Relaxed structures: P-3m1 Ge2As2Te5(0001) on Fd-3m C(110)

5 cells of Ge2As2Te5(0001) on 8 of C(110), with [1-100] along [001]; the film is strained by +0.0% and −2.1% in the plane and +1.3% along its normal. The learned potential PET-MAD placed the film on the substrate, for up to three pairs of terminations. DFT then relaxed up to 6 Å on each side of the interface, with the rest of the substrate held and the rest of the film rigid, and the same atoms of each slab alone.

The interface (20 As, 176 C, 20 Ge, 16 H and 50 Te atoms), relaxed in r2SCAN+rVV10:
282
Lattice="0 7.1176 0 -10.0658 -3.5588 0 0 0 60.48" pbc="T T F"
H -7.551 -2.362 7.116
H -8.808 -0.309 7.116
H -6.292 -0.309 7.116
H -3.775 -0.309 7.116
H -1.259 -0.309 7.116
H -7.551 1.197 7.116
H -5.034 1.197 7.116
H -2.518 1.197 7.116
H -0.001 1.197 7.116
H -8.808 3.25 7.116
H -6.292 3.25 7.116
H -3.775 3.25 7.116
H -1.259 3.25 7.116
H -5.034 4.755 7.116
H -2.518 4.755 7.116
H -0.001 4.755 7.116
C -7.55 -1.761 8.027
C -5.033 -1.761 8.027
C -8.808 -0.909 8.027
C -6.291 -0.909 8.027
C -3.775 -0.909 8.027
C -7.55 1.797 8.027
C -5.033 1.797 8.027
C -2.517 1.797 8.027
C 0 1.797 8.027
C -8.808 2.65 8.027
C -6.291 2.65 8.027
C -3.775 2.65 8.027
C -1.258 2.65 8.027
C -2.517 5.356 8.027
C 0 5.356 8.027
C -1.258 6.209 8.027
C -8.808 0.003 9.256
C -6.292 0.003 9.256
C -3.775 0.003 9.256
C -1.259 0.003 9.256
C -7.55 0.886 9.256
C -5.033 0.886 9.256
C -2.517 0.886 9.256
C 0 0.886 9.256
C -8.808 3.561 9.256
C -6.292 3.561 9.256
C -3.775 3.561 9.256
C -1.259 3.561 9.256
C -7.55 4.444 9.256
C -5.033 4.444 9.256
C -2.517 4.444 9.256
C 0 4.444 9.256
C -7.549 -1.78 10.512
C -8.808 -0.89 10.511
C -6.292 -0.89 10.511
C -3.775 -0.89 10.511
C -7.549 1.778 10.512
C -5.033 1.778 10.512
C -2.516 1.778 10.512
C 0 1.778 10.512
C -8.808 2.669 10.511
C -6.292 2.669 10.511
C -3.775 2.669 10.511
C -1.259 2.669 10.511
C -5.033 5.337 10.512
C -2.516 5.337 10.512
C 0 5.337 10.512
C -1.259 6.228 10.511
C -7.549 -2.669 11.766
C -8.808 0 11.766
C -6.291 0 11.766
C -3.775 0 11.766
C -1.258 0 11.766
C -7.549 0.89 11.766
C -5.033 0.89 11.766
C -2.517 0.89 11.766
C 0 0.89 11.766
C -8.808 3.559 11.766
C -6.291 3.559 11.766
C -3.775 3.559 11.766
C -1.258 3.559 11.766
C -5.033 4.449 11.766
C -2.517 4.449 11.766
C 0 4.449 11.766
C -7.549 -1.779 13.024
C -5.033 -1.779 13.024
C -8.808 -0.89 13.024
C -6.291 -0.89 13.024
C -3.775 -0.89 13.024
C -7.549 1.779 13.024
C -5.033 1.779 13.024
C -2.517 1.779 13.024
C 0 1.779 13.024
C -8.808 2.669 13.024
C -6.291 2.669 13.024
C -3.775 2.669 13.024
C -1.258 2.669 13.024
C -2.517 5.338 13.024
C 0 5.338 13.024
C -1.258 6.228 13.024
C -7.549 -2.669 14.283
C -8.808 0 14.283
C -6.291 0 14.283
C -3.775 0 14.283
C -1.258 0 14.283
C -7.549 0.89 14.283
C -5.033 0.89 14.283
C -2.517 0.89 14.283
C 0 0.89 14.283
C -8.808 3.559 14.283
C -6.291 3.559 14.283
C -3.775 3.559 14.283
C -1.258 3.559 14.283
C -5.033 4.449 14.283
C -2.517 4.449 14.283
C 0 4.449 14.283
C -7.549 -1.779 15.541
C -5.033 -1.779 15.541
C -8.808 -0.89 15.541
C -6.291 -0.89 15.541
C -3.775 -0.89 15.541
C -7.549 1.779 15.541
C -5.033 1.779 15.541
C -2.517 1.779 15.541
C 0 1.779 15.541
C -8.808 2.669 15.541
C -6.291 2.669 15.541
C -3.775 2.669 15.541
C -1.258 2.669 15.541
C -2.517 5.338 15.541
C 0 5.338 15.541
C -1.258 6.228 15.541
C -7.549 -2.669 16.799
C -8.808 0 16.799
C -6.291 0 16.799
C -3.775 0 16.799
C -1.258 0 16.799
C -7.549 0.89 16.799
C -5.033 0.89 16.799
C -2.517 0.89 16.799
C 0 0.89 16.799
C -8.808 3.559 16.799
C -6.291 3.559 16.799
C -3.775 3.559 16.799
C -1.258 3.559 16.799
C -5.033 4.449 16.799
C -2.517 4.449 16.799
C 0 4.449 16.799
C -7.55 -1.785 18.05
C -2.518 1.778 18.048
C -10.062 -1.775 18.067
C -5.042 -1.777 18.053
C -8.804 -0.888 18.065
C -6.298 -0.886 18.051
C -3.78 -0.9 18.055
C -10.062 1.776 18.069
C -7.55 1.785 18.058
C -5.028 1.781 18.052
C -8.81 2.667 18.057
C -6.286 2.664 18.057
C -3.772 2.673 18.051
C -1.258 2.666 18.061
C -2.509 5.349 18.055
C -1.247 6.228 18.058
C -8.801 0.017 19.34
C -6.293 0.031 19.315
C -3.786 -0.018 19.319
C -1.258 -0.001 19.329
C -2.525 0.846 19.313
C -7.549 0.905 19.323
C -5.023 0.888 19.323
C -0.001 0.891 19.332
C -6.281 3.545 19.322
C -8.813 3.557 19.326
C -3.764 3.592 19.315
C -1.268 3.57 19.336
C -7.545 4.403 19.314
C -5.037 4.444 19.322
C -2.511 4.469 19.32
C -0.003 4.43 19.359
C -7.538 -1.76 20.444
C -2.527 1.805 20.439
C -5.083 -1.734 20.533
C -8.759 -0.956 20.54
C -6.333 -0.926 20.485
C -4.984 1.824 20.536
C -3.735 2.632 20.48
C -1.303 2.603 20.541
C -10.064 -1.707 20.572
C -3.811 -0.941 20.568
C -10.065 1.805 20.598
C -7.554 1.842 20.579
C -6.256 2.617 20.567
C -8.826 2.66 20.556
C -2.513 5.4 20.579
C -1.24 6.215 20.557
Te -7.604 0.281 22.231
Te -2.451 3.843 22.234
Te -10.054 -3.145 22.3
Te -4.014 0.508 22.328
Te -6.016 4.061 22.327
As -10.062 1.263 22.656
As -5.979 1.758 24.029
As -4.032 5.355 24.02
As -8.109 -2.068 24.051
As -1.897 1.524 24.12
Te -10.047 -0.73 25.79
Te -6.078 -0.61 25.911
Te -8.092 2.838 25.902
Te -3.953 2.945 25.913
Te -1.929 6.398 25.887
Ge -10.041 -3.027 27.559
Ge -8.028 0.532 27.559
Ge -4.001 0.532 27.559
Ge -6.015 4.091 27.559
Ge -1.988 4.091 27.559
Te -8.029 -1.841 29.353
Te -10.042 1.718 29.353
Te -6.016 1.718 29.353
Te -1.989 1.718 29.353
Te -4.003 5.277 29.353
Ge -10.041 -0.655 31.147
Ge -6.014 -0.655 31.147
Ge -1.988 -0.655 31.147
Ge -8.027 2.904 31.147
Ge -4.001 2.904 31.147
Te -10.042 -3.018 32.869
Te -8.029 0.54 32.869
Te -4.003 0.54 32.869
Te -6.016 4.099 32.869
Te -1.989 4.099 32.869
As -8.026 -1.832 34.751
As -10.039 1.727 34.751
As -6.012 1.727 34.751
As -1.986 1.727 34.751
As -3.999 5.286 34.751
Te -10.041 -0.632 36.308
Te -6.015 -0.632 36.308
Te -1.989 -0.632 36.308
Te -8.028 2.927 36.308
Te -4.002 2.927 36.308
Te -10.042 -3.05 39.503
Te -8.029 0.509 39.503
Te -4.003 0.509 39.503
Te -6.016 4.068 39.503
Te -1.99 4.068 39.503
As -8.028 -1.85 41.059
As -10.041 1.709 41.059
As -6.015 1.709 41.059
As -1.988 1.709 41.059
As -4.001 5.268 41.059
Te -10.042 -0.663 42.943
Te -6.015 -0.663 42.943
Te -1.989 -0.663 42.943
Te -8.029 2.896 42.943
Te -4.002 2.896 42.943
Ge -10.041 -3.027 44.664
Ge -8.028 0.532 44.664
Ge -4.001 0.532 44.664
Ge -6.015 4.091 44.664
Ge -1.988 4.091 44.664
Te -8.029 -1.841 46.458
Te -10.042 1.718 46.458
Te -6.016 1.718 46.458
Te -1.989 1.718 46.458
Te -4.003 5.277 46.458
Ge -10.041 -0.655 48.252
Ge -6.014 -0.655 48.252
Ge -1.988 -0.655 48.252
Ge -8.027 2.904 48.252
Ge -4.001 2.904 48.252
Te -10.038 -3.003 49.968
Te -8.025 0.556 49.968
Te -3.999 0.556 49.968
Te -6.012 4.115 49.968
Te -1.986 4.115 49.968
As -8.024 -1.816 51.808
As -10.037 1.743 51.808
As -6.011 1.743 51.808
As -1.984 1.743 51.808
As -3.998 5.301 51.808
Te -10.041 -0.606 53.394
Te -6.014 -0.606 53.394
Te -1.988 -0.606 53.394
Te -8.027 2.953 53.394
Te -4.001 2.953 53.394

The strained slab of P-3m1 Ge2As2Te5(0001) alone (20 As, 20 Ge and 50 Te atoms), relaxed in r2SCAN+rVV10:
90
Lattice="0 7.1176 0 -10.0658 -3.5588 0 0 0 44.8" pbc="T T F"
Te -10.008 -3.111 6.915
Te -7.995 0.448 6.915
Te -3.969 0.448 6.915
Te -5.982 4.006 6.915
Te -1.956 4.006 6.915
As -7.991 -1.912 8.461
As -10.004 1.647 8.461
As -5.978 1.647 8.461
As -1.952 1.647 8.461
As -3.965 5.206 8.461
Te -10.009 -0.708 10.334
Te -5.983 -0.708 10.334
Te -7.996 2.851 10.334
Te -3.97 2.851 10.334
Te -1.957 6.409 10.334
Ge -10.005 -3.063 12.052
Ge -7.992 0.496 12.052
Ge -3.966 0.496 12.052
Ge -5.979 4.055 12.052
Ge -1.953 4.055 12.052
Te -7.994 -1.877 13.846
Te -10.007 1.682 13.846
Te -5.98 1.682 13.846
Te -1.954 1.682 13.846
Te -3.967 5.241 13.846
Ge -10.005 -0.691 15.639
Ge -5.979 -0.691 15.639
Ge -1.952 -0.691 15.639
Ge -7.992 2.868 15.639
Ge -3.966 2.868 15.639
Te -10.007 -3.054 17.362
Te -7.994 0.504 17.362
Te -3.967 0.505 17.362
Te -5.98 4.063 17.362
Te -1.954 4.063 17.362
As -7.99 -1.867 19.244
As -10.004 1.691 19.244
As -5.977 1.691 19.244
As -1.951 1.691 19.244
As -3.964 5.25 19.244
Te -10.006 -0.668 20.801
Te -5.98 -0.668 20.801
Te -1.953 -0.668 20.801
Te -7.993 2.891 20.801
Te -3.966 2.891 20.801
Te -10.007 -3.086 23.996
Te -7.994 0.473 23.996
Te -3.967 0.473 23.996
Te -5.981 4.032 23.996
Te -1.954 4.032 23.996
As -7.992 -1.885 25.552
As -10.005 1.673 25.552
As -5.979 1.673 25.552
As -1.953 1.673 25.552
As -3.966 5.232 25.552
Te -10.006 -0.699 27.436
Te -5.98 -0.699 27.436
Te -7.993 2.86 27.436
Te -3.967 2.86 27.436
Te -1.954 6.419 27.436
Ge -10.005 -3.063 29.157
Ge -7.992 0.496 29.157
Ge -3.966 0.496 29.157
Ge -5.979 4.055 29.157
Ge -1.953 4.055 29.157
Te -7.994 -1.877 30.951
Te -10.007 1.682 30.951
Te -5.98 1.682 30.951
Te -1.954 1.682 30.951
Te -3.967 5.241 30.951
Ge -10.005 -0.691 32.745
Ge -5.979 -0.691 32.745
Ge -1.952 -0.691 32.745
Ge -7.992 2.868 32.745
Ge -3.966 2.868 32.745
Te -10.003 -3.039 34.461
Te -7.99 0.52 34.461
Te -3.963 0.52 34.461
Te -5.977 4.079 34.461
Te -1.95 4.079 34.461
As -7.989 -1.852 36.301
As -10.002 1.707 36.301
As -5.975 1.707 36.301
As -1.949 1.707 36.301
As -3.962 5.266 36.301
Te -10.005 -0.642 37.887
Te -5.979 -0.642 37.887
Te -1.952 -0.641 37.887
Te -7.992 2.917 37.887
Te -3.966 2.917 37.887
